Relaxed surfaces of CaBe2As2 (P-3m1)

Miller indices refer to the conventional cell with roughly a = 3.9 Å, c = 6.8 Å. A slab's termination, or an adsorbate's site, needn't be the most stable one. Unless it was free, the lattice is the bulk crystal's, which may come from another functional.

A (01-11) slab (10 As, 10 Be and 5 Ca atoms), relaxed in r2SCAN:
25
Lattice="3.8727 0 0 -1.9363 7.5707 0 0 0 28.7914" pbc="T T F"
Be 1.936 4.248 8.069
As 0 5.341 8.183
Ca 1.936 7.513 8.367
As 1.936 2.136 8.486
Be 0 3.185 9.295
Be 0 5.761 10.522
As 1.936 6.844 11.219
Ca 1.936 1.483 11.382
As 0 3.688 11.563
Be 1.936 4.764 12.27
Be 1.936 7.259 13.519
As 1.936 0.762 14.23
Ca 0 2.972 14.396
As 1.936 5.181 14.561
Be 0 6.255 15.272
Be 1.936 1.179 16.521
As 0 2.255 17.228
Ca 1.936 4.46 17.409
As 0 6.67 17.573
Be 0 0.182 18.269
Be 0 2.758 19.496
As 1.936 3.807 20.306
Ca 0 6.001 20.424
As 0 0.602 20.609
Be 1.936 1.695 20.723

A (0001) slab (4 As, 4 Be and 2 Ca atoms), relaxed in r2SCAN:
10
Lattice="3.8727 0 0 -1.9363 3.3538 0 0 0 26.9194" pbc="T T F"
Be 0 2.236 7.805
As 1.936 1.118 8.011
Ca 0 0 10.069
As 0 2.236 11.974
Be 1.936 1.118 12.618
Be 0 2.236 14.301
As 1.936 1.118 14.945
Ca 0 0 16.851
As 0 2.236 18.908
Be 1.936 1.118 19.114
